Relaxed surfaces of AgBa2O3 (Pbcm)

Miller indices refer to the conventional cell with roughly a = 5.8 Å, b = 11.4 Å, c = 13.3 Å. A slab's termination, or an adsorbate's site, needn't be the most stable one. Unless it was free, the lattice is the bulk crystal's, which may come from another functional.

A (010) slab with OH added as an adsorbate (8 Ag, 16 Ba, 1 H and 25 O atoms, net moment 1 μB), relaxed in r2SCAN with the first 13 atoms held:
50
Lattice="5.7611 0 0 0 13.2927 0 0 0 27.0268" pbc="T T F"
O 3.858 3.327 6.977
Ba 2.741 1.385 8.021
Ba 2.741 5.269 8.023
Ba 5.601 7.868 8.029
Ag 2.49 9.973 7.983
Ba 5.601 12.078 8.028
Ag 5.509 3.327 8.076
O 2.454 7.904 8.091
O 2.454 12.041 8.09
O 5.547 1.273 8.176
O 5.547 5.381 8.177
O 1.361 3.327 9.287
O 4.485 9.973 9.311
O 0.158 7.905 10.718
Ag 0.179 9.974 10.695
O 0.158 12.042 10.718
O 3.281 1.221 10.839
Ag 3.249 3.327 10.83
O 3.281 5.433 10.84
Ba 3.054 8.041 10.81
Ba 3.054 11.907 10.809
Ba 0.281 1.404 10.881
Ba 0.281 5.251 10.881
O 1.603 9.974 12.073
O 1.611 3.327 12.448
Ba 3.071 1.362 13.699
Ba 3.072 5.294 13.699
O 3.316 7.868 13.665
Ba 0.299 8.057 13.676
Ag 3.296 9.974 13.696
Ba 0.299 11.891 13.676
O 3.316 12.08 13.665
O 0.161 1.254 13.808
Ag 0.155 3.328 13.833
O 0.161 5.401 13.809
O 4.372 3.328 15.225
O 1.407 9.974 15.255
O 2.669 1.237 16.401
O 2.672 5.42 16.401
O 5.603 7.93 16.374
O 5.603 12.019 16.374
Ag 2.671 3.329 16.524
Ba 2.794 8.035 16.516
Ag 5.566 9.975 16.478
Ba 2.794 11.914 16.516
Ba 5.627 1.247 16.553
Ba 5.627 5.41 16.554
O 3.906 9.975 17.57
O 0.873 3.329 17.883
H 1.295 3.319 18.746

A (010) slab with O added as an adsorbate (8 Ag, 16 Ba and 25 O atoms), relaxed in r2SCAN with the first 13 atoms held:
49
Lattice="5.7611 0 0 0 13.2927 0 0 0 27.0268" pbc="T T F"
O 3.858 3.327 6.977
Ba 2.741 1.385 8.021
Ba 2.741 5.269 8.023
Ba 5.601 7.868 8.029
Ag 2.49 9.973 7.983
Ba 5.601 12.078 8.028
Ag 5.509 3.327 8.076
O 2.454 7.904 8.091
O 2.454 12.041 8.09
O 5.547 1.273 8.176
O 5.547 5.381 8.177
O 1.361 3.327 9.287
O 4.485 9.973 9.311
O 0.158 7.905 10.719
Ag 0.18 9.975 10.692
O 0.161 12.044 10.713
Ag 3.273 3.331 10.823
Ba 3.055 8.042 10.805
Ba 3.056 11.906 10.81
O 3.304 1.217 10.882
Ba 0.291 1.409 10.886
Ba 0.283 5.24 10.886
O 3.284 5.444 10.853
O 1.602 9.974 12.069
O 1.593 3.318 12.469
Ba 0.284 8.063 13.642
O 3.291 12.099 13.642
Ba 3.096 1.371 13.674
Ba 3.066 5.278 13.687
O 3.292 7.864 13.662
Ag 3.273 9.984 13.698
Ba 0.289 11.908 13.672
O 0.178 1.252 13.84
O 0.146 5.383 13.818
Ag 0.197 3.309 13.881
O 1.348 9.972 15.23
O 4.512 3.299 15.275
O 2.49 1.327 16.339
O 5.545 7.921 16.342
O 5.516 12.016 16.336
O 2.441 5.464 16.413
Ag 5.5 9.965 16.445
Ag 2.487 3.43 16.459
Ba 5.579 5.455 16.498
Ba 2.727 8.047 16.495
Ba 2.732 11.881 16.573
Ba 5.58 1.163 16.691
O 3.871 9.946 17.572
O 2.261 0.9 17.743

A (010) slab with O added as an adsorbate (8 Ag, 16 Ba and 25 O atoms), relaxed in r2SCAN with the first 13 atoms held:
49
Lattice="5.7611 0 0 0 13.2927 0 0 0 27.0268" pbc="T T F"
O 3.858 3.327 6.977
Ba 2.741 1.385 8.021
Ba 2.741 5.269 8.023
Ba 5.601 7.868 8.029
Ag 2.49 9.973 7.983
Ba 5.601 12.078 8.028
Ag 5.509 3.327 8.076
O 2.454 7.904 8.091
O 2.454 12.041 8.09
O 5.547 1.273 8.176
O 5.547 5.381 8.177
O 1.361 3.327 9.287
O 4.485 9.973 9.311
O 0.162 7.904 10.716
Ag 0.182 9.973 10.699
O 0.163 12.042 10.715
O 3.277 1.223 10.834
Ag 3.248 3.326 10.828
O 3.276 5.429 10.835
Ba 3.059 8.045 10.814
Ba 3.059 11.9 10.813
Ba 0.283 1.396 10.876
Ba 0.283 5.258 10.876
O 1.606 9.973 12.079
O 1.596 3.326 12.465
Ba 3.1 1.351 13.686
Ba 3.1 5.301 13.687
O 3.344 7.867 13.656
Ba 0.323 8.049 13.702
Ag 3.322 9.973 13.692
Ba 0.323 11.896 13.702
O 3.344 12.078 13.656
O 0.176 1.275 13.778
Ag 0.161 3.326 13.819
O 0.176 5.378 13.779
O 4.364 3.326 15.187
O 1.464 9.973 15.264
O 2.703 1.288 16.361
Ag 2.699 3.326 16.439
O 2.704 5.365 16.362
O 5.642 7.928 16.368
O 5.642 12.018 16.369
Ba 2.841 8.02 16.525
Ag 5.609 9.973 16.472
Ba 2.841 11.925 16.526
Ba 5.669 1.295 16.61
Ba 5.669 5.357 16.61
O 1.053 3.326 17.5
O 3.931 9.973 17.541

A (010) slab with O2H added as an adsorbate (8 Ag, 16 Ba, 1 H and 26 O atoms, net moment 1 μB), relaxed in r2SCAN with the first 13 atoms held:
51
Lattice="5.7611 0 0 0 13.2927 0 0 0 27.0268" pbc="T T F"
O 3.858 3.327 6.977
Ba 2.741 1.385 8.021
Ba 2.741 5.269 8.023
Ba 5.601 7.868 8.029
Ag 2.49 9.973 7.983
Ba 5.601 12.078 8.028
Ag 5.509 3.327 8.076
O 2.454 7.904 8.091
O 2.454 12.041 8.09
O 5.547 1.273 8.176
O 5.547 5.381 8.177
O 1.361 3.327 9.287
O 4.485 9.973 9.311
O 0.159 7.905 10.718
Ag 0.18 9.974 10.694
O 0.159 12.042 10.717
O 3.286 1.219 10.842
Ag 3.257 3.327 10.827
O 3.284 5.435 10.836
Ba 3.056 8.041 10.81
Ba 3.056 11.907 10.811
Ba 0.285 1.403 10.883
Ba 0.283 5.25 10.881
O 1.605 9.974 12.072
O 1.614 3.327 12.45
Ba 3.076 1.363 13.706
Ba 3.071 5.292 13.698
O 3.315 7.868 13.663
Ba 0.298 8.055 13.671
Ag 3.294 9.975 13.697
Ba 0.299 11.892 13.675
O 3.313 12.082 13.665
O 0.169 1.255 13.802
Ag 0.164 3.326 13.833
O 0.162 5.399 13.808
O 4.388 3.332 15.219
O 1.405 9.969 15.252
O 2.687 1.242 16.432
O 2.646 5.409 16.386
O 5.594 7.92 16.367
O 5.598 12.015 16.365
Ag 2.686 3.323 16.529
Ba 2.787 8.03 16.518
Ag 5.56 9.969 16.47
Ba 2.79 11.912 16.522
Ba 5.626 1.241 16.573
Ba 5.627 5.415 16.552
O 3.903 9.97 17.563
O 0.941 3.43 17.942
O 0.751 2.379 18.931
H 1.618 2.347 19.35

A (010) slab with O2H added as an adsorbate (8 Ag, 16 Ba, 1 H and 26 O atoms, net moment 1 μB), relaxed in r2SCAN with the first 13 atoms held:
51
Lattice="5.7611 0 0 0 13.2927 0 0 0 27.0268" pbc="T T F"
O 3.858 3.327 6.977
Ba 2.741 1.385 8.021
Ba 2.741 5.269 8.023
Ba 5.601 7.868 8.029
Ag 2.49 9.973 7.983
Ba 5.601 12.078 8.028
Ag 5.509 3.327 8.076
O 2.454 7.904 8.091
O 2.454 12.041 8.09
O 5.547 1.273 8.176
O 5.547 5.381 8.177
O 1.361 3.327 9.287
O 4.485 9.973 9.311
O 0.162 7.905 10.717
Ag 0.179 9.974 10.697
O 0.155 12.043 10.719
Ag 3.263 3.328 10.822
O 3.288 5.439 10.824
Ba 3.056 8.048 10.807
Ba 3.052 11.905 10.813
O 3.288 1.215 10.869
Ba 0.284 1.402 10.885
Ba 0.288 5.251 10.877
O 1.601 9.977 12.076
O 1.623 3.322 12.452
O 3.324 7.884 13.65
Ba 3.055 1.362 13.694
Ba 3.087 5.31 13.669
Ba 0.296 8.048 13.679
Ag 3.284 9.988 13.706
Ba 0.284 11.885 13.685
O 3.271 12.1 13.687
O 0.167 1.248 13.808
Ag 0.166 3.327 13.83
O 0.166 5.4 13.805
O 4.378 3.344 15.199
O 1.389 9.956 15.264
O 2.628 5.443 16.334
O 5.588 7.887 16.372
O 5.557 11.987 16.362
Ag 2.7 3.382 16.477
Ba 2.785 8.019 16.52
Ag 5.539 9.945 16.473
Ba 5.476 1.223 16.585
O 2.739 1.271 16.588
Ba 5.673 5.377 16.586
Ba 2.738 11.881 16.566
O 3.883 9.955 17.562
O 0.996 3.236 17.817
H 2.001 1.62 17.976
O 1.316 2.055 18.607

A (010) slab with O2H added as an adsorbate (8 Ag, 16 Ba, 1 H and 26 O atoms, net moment 1 μB), relaxed in r2SCAN with the first 13 atoms held:
51
Lattice="5.7611 0 0 0 13.2927 0 0 0 27.0268" pbc="T T F"
O 3.858 3.327 6.977
Ba 2.741 1.385 8.021
Ba 2.741 5.269 8.023
Ba 5.601 7.868 8.029
Ag 2.49 9.973 7.983
Ba 5.601 12.078 8.028
Ag 5.509 3.327 8.076
O 2.454 7.904 8.091
O 2.454 12.041 8.09
O 5.547 1.273 8.176
O 5.547 5.381 8.177
O 1.361 3.327 9.287
O 4.485 9.973 9.311
O 0.16 7.902 10.718
Ag 0.183 9.973 10.693
O 0.162 12.043 10.715
O 3.289 1.217 10.831
Ag 3.264 3.326 10.823
Ba 3.056 8.038 10.808
Ba 3.058 11.908 10.807
Ba 0.286 1.409 10.885
Ba 0.284 5.243 10.888
O 3.289 5.435 10.85
O 1.61 9.973 12.068
O 1.612 3.327 12.448
Ba 3.069 1.358 13.693
Ba 3.06 5.288 13.696
O 3.294 7.859 13.674
Ba 0.287 8.063 13.667
Ag 3.28 9.97 13.7
Ba 0.288 11.893 13.674
O 3.307 12.077 13.667
O 0.152 1.242 13.823
Ag 0.159 3.324 13.85
O 0.16 5.411 13.829
O 4.374 3.324 15.245
O 1.397 9.977 15.255
O 2.63 1.235 16.372
O 5.595 7.932 16.365
O 5.594 12.021 16.37
Ag 2.661 3.315 16.508
O 2.667 5.407 16.454
Ba 5.589 5.436 16.533
Ba 2.768 8.039 16.511
Ag 5.553 9.976 16.469
Ba 2.776 11.911 16.521
Ba 5.627 1.224 16.566
O 3.891 9.969 17.552
O 0.899 3.365 17.859
O 1.417 3.383 19.205
H 1.835 4.256 19.245

A (010) slab with O2H added as an adsorbate (8 Ag, 16 Ba, 1 H and 26 O atoms, net moment 1 μB), relaxed in r2SCAN with the first 13 atoms held:
51
Lattice="5.7611 0 0 0 13.2927 0 0 0 27.0268" pbc="T T F"
O 3.858 3.327 6.977
Ba 2.741 1.385 8.021
Ba 2.741 5.269 8.023
Ba 5.601 7.868 8.029
Ag 2.49 9.973 7.983
Ba 5.601 12.078 8.028
Ag 5.509 3.327 8.076
O 2.454 7.904 8.091
O 2.454 12.041 8.09
O 5.547 1.273 8.176
O 5.547 5.381 8.177
O 1.361 3.327 9.287
O 4.485 9.973 9.311
O 0.155 7.903 10.718
Ag 0.179 9.972 10.695
O 0.163 12.041 10.716
O 3.289 1.215 10.822
Ag 3.263 3.326 10.823
Ba 3.051 8.041 10.813
Ba 3.056 11.9 10.806
Ba 0.288 1.404 10.878
Ba 0.282 5.25 10.887
O 3.289 5.437 10.869
O 1.602 9.969 12.073
O 1.621 3.333 12.448
O 3.326 12.063 13.647
Ba 3.086 1.344 13.666
Ba 3.052 5.29 13.696
O 3.278 7.849 13.687
Ba 0.283 8.059 13.682
Ag 3.284 9.959 13.703
Ba 0.296 11.898 13.676
O 0.168 1.251 13.807
Ag 0.166 3.327 13.831
O 0.166 5.406 13.814
O 4.37 3.308 15.194
O 1.394 9.987 15.259
O 2.639 1.208 16.334
O 5.564 7.957 16.361
O 5.591 12.057 16.369
Ag 2.702 3.268 16.475
Ag 5.544 9.999 16.468
Ba 2.787 11.926 16.516
Ba 5.671 1.273 16.581
O 2.737 5.374 16.581
Ba 5.472 5.431 16.584
Ba 2.74 8.066 16.557
O 3.885 9.987 17.553
O 0.994 3.41 17.812
H 2 5.028 17.973
O 1.311 4.596 18.603

A (010) slab (8 Ag, 16 Ba and 24 O atoms), relaxed in r2SCAN with the first 13 atoms held:
48
Lattice="5.7611 0 0 0 13.2927 0 0 0 27.0268" pbc="T T F"
O 3.858 3.327 6.977
Ba 2.741 1.385 8.021
Ba 2.741 5.269 8.023
Ba 5.601 7.868 8.029
Ag 2.49 9.973 7.983
Ba 5.601 12.078 8.028
Ag 5.509 3.327 8.076
O 2.454 7.904 8.091
O 2.454 12.041 8.09
O 5.547 1.273 8.176
O 5.547 5.381 8.177
O 1.361 3.327 9.287
O 4.485 9.973 9.311
O 0.155 7.906 10.721
Ag 0.177 9.973 10.694
O 0.155 12.04 10.72
Ag 3.272 3.327 10.821
Ba 3.052 8.034 10.811
Ba 3.052 11.912 10.811
O 3.289 1.211 10.851
Ba 0.281 1.41 10.879
Ba 0.28 5.244 10.879
O 3.29 5.442 10.852
O 1.596 9.973 12.076
O 1.595 3.327 12.452
Ba 3.051 1.388 13.718
Ba 3.051 5.265 13.718
O 3.287 7.858 13.677
Ba 0.281 8.057 13.652
Ag 3.271 9.973 13.708
Ba 0.28 11.889 13.652
O 3.288 12.088 13.678
O 0.155 1.259 13.81
Ag 0.178 3.327 13.838
O 0.156 5.394 13.811
O 4.487 3.327 15.221
O 1.361 9.973 15.243
O 2.455 1.258 16.439
O 2.454 5.395 16.439
O 5.546 7.918 16.354
O 5.546 12.027 16.354
Ba 5.601 1.222 16.5
Ag 2.489 3.326 16.545
Ba 5.601 5.431 16.501
Ba 2.741 8.031 16.508
Ag 5.509 9.973 16.455
Ba 2.741 11.915 16.507
O 3.856 9.973 17.555
